Relaxed crystal structures

NaSnN (P63mc), relaxed in vdW-DF3-opt2:
{"group": "P6_3mc", "cell": {"a": 3.343, "c": 10.843}, "sites": [["Na", "2b", "1/3", "2/3", 0], ["Sn", "2a", 0, 0, 0.2557], ["N", "2b", "1/3", "2/3", 0.356]]}

KSnAs (P63mc), relaxed in vdW-DF3-opt2:
{"group": "P6_3mc", "cell": {"a": 4.151, "c": 12.583}, "sites": [["K", "2b", "1/3", "2/3", 0], ["Sn", "2a", 0, 0, 0.2178], ["As", "2b", "1/3", "2/3", 0.3237]]}

CsSnN (F-43m), relaxed in vdW-DF3-opt2:
{"group": "F-43m", "cell": {"a": 11.03}, "sites": [["Cs", "16e", 0.3743, 0.3743, 0.3743], ["Sn", "16e", 0.8974, 0.8974, 0.8974], ["N", "16e", 0.1003, 0.1003, 0.1003]]}

Cs3AuSn2O3 (P-3m1), relaxed in vdW-DF3-opt2:
{"group": "P-3m1", "cell": {"a": 6.226, "c": 7.715}, "sites": [["Cs", "1a", 0, 0, 0], ["Cs", "2d", "1/3", "2/3", 0.6635], ["Sn", "2d", "1/3", "2/3", 0.1361], ["O", "3e", 0.5, 0, 0], ["Au", "1b", 0, 0, 0.5]]}

Cs3Sn2HO3 (P-3m1), relaxed in vdW-DF3-opt2:
{"group": "P-3m1", "cell": {"a": 6.203, "c": 7.654}, "sites": [["Cs", "1a", 0, 0, 0], ["Cs", "2d", "1/3", "2/3", 0.6588], ["Sn", "2d", "1/3", "2/3", 0.1372], ["O", "3e", 0.5, 0, 0], ["H", "1b", 0, 0, 0.5]]}

K3Sn2HO3 (P-3m1), relaxed in vdW-DF3-opt2:
{"group": "P-3m1", "cell": {"a": 5.974, "c": 6.837}, "sites": [["K", "1a", 0, 0, 0], ["K", "2d", "1/3", "2/3", 0.6801], ["Sn", "2d", "1/3", "2/3", 0.1644], ["O", "3e", 0.5, 0, 0], ["H", "1b", 0, 0, 0.5]]}

Rb3AuSn2O3 (P-3m1), relaxed in vdW-DF3-opt2:
{"group": "P-3m1", "cell": {"a": 6.086, "c": 7.294}, "sites": [["Rb", "1a", 0, 0, 0], ["Rb", "2d", "1/3", "2/3", 0.6725], ["Sn", "2d", "1/3", "2/3", 0.1493], ["O", "3e", 0.5, 0, 0], ["Au", "1b", 0, 0, 0.5]]}

K3AuSn2O3 (P-3m1), relaxed in vdW-DF3-opt2:
{"group": "P-3m1", "cell": {"a": 5.97, "c": 6.91}, "sites": [["K", "1a", 0, 0, 0], ["K", "2d", "1/3", "2/3", 0.6827], ["Sn", "2d", "1/3", "2/3", 0.1631], ["O", "3e", 0.5, 0, 0], ["Au", "1b", 0, 0, 0.5]]}

SnNH (P213), relaxed in vdW-DF3-opt2:
{"group": "P2_13", "cell": {"a": 5.478}, "sites": [["Sn", "4a", 0.4889, 0.4889, 0.4889], ["N", "4a", 0.8848, 0.8848, 0.8848], ["H", "4a", -0.0058, -0.0058, -0.0058]]}

Rb3Sn2HO3 (P-3m1), relaxed in vdW-DF3-opt2:
{"group": "P-3m1", "cell": {"a": 6.074, "c": 7.223}, "sites": [["Rb", "1a", 0, 0, 0], ["Rb", "2d", "1/3", "2/3", 0.6687], ["Sn", "2d", "1/3", "2/3", 0.1506], ["O", "3e", 0.5, 0, 0], ["H", "1b", 0, 0, 0.5]]}
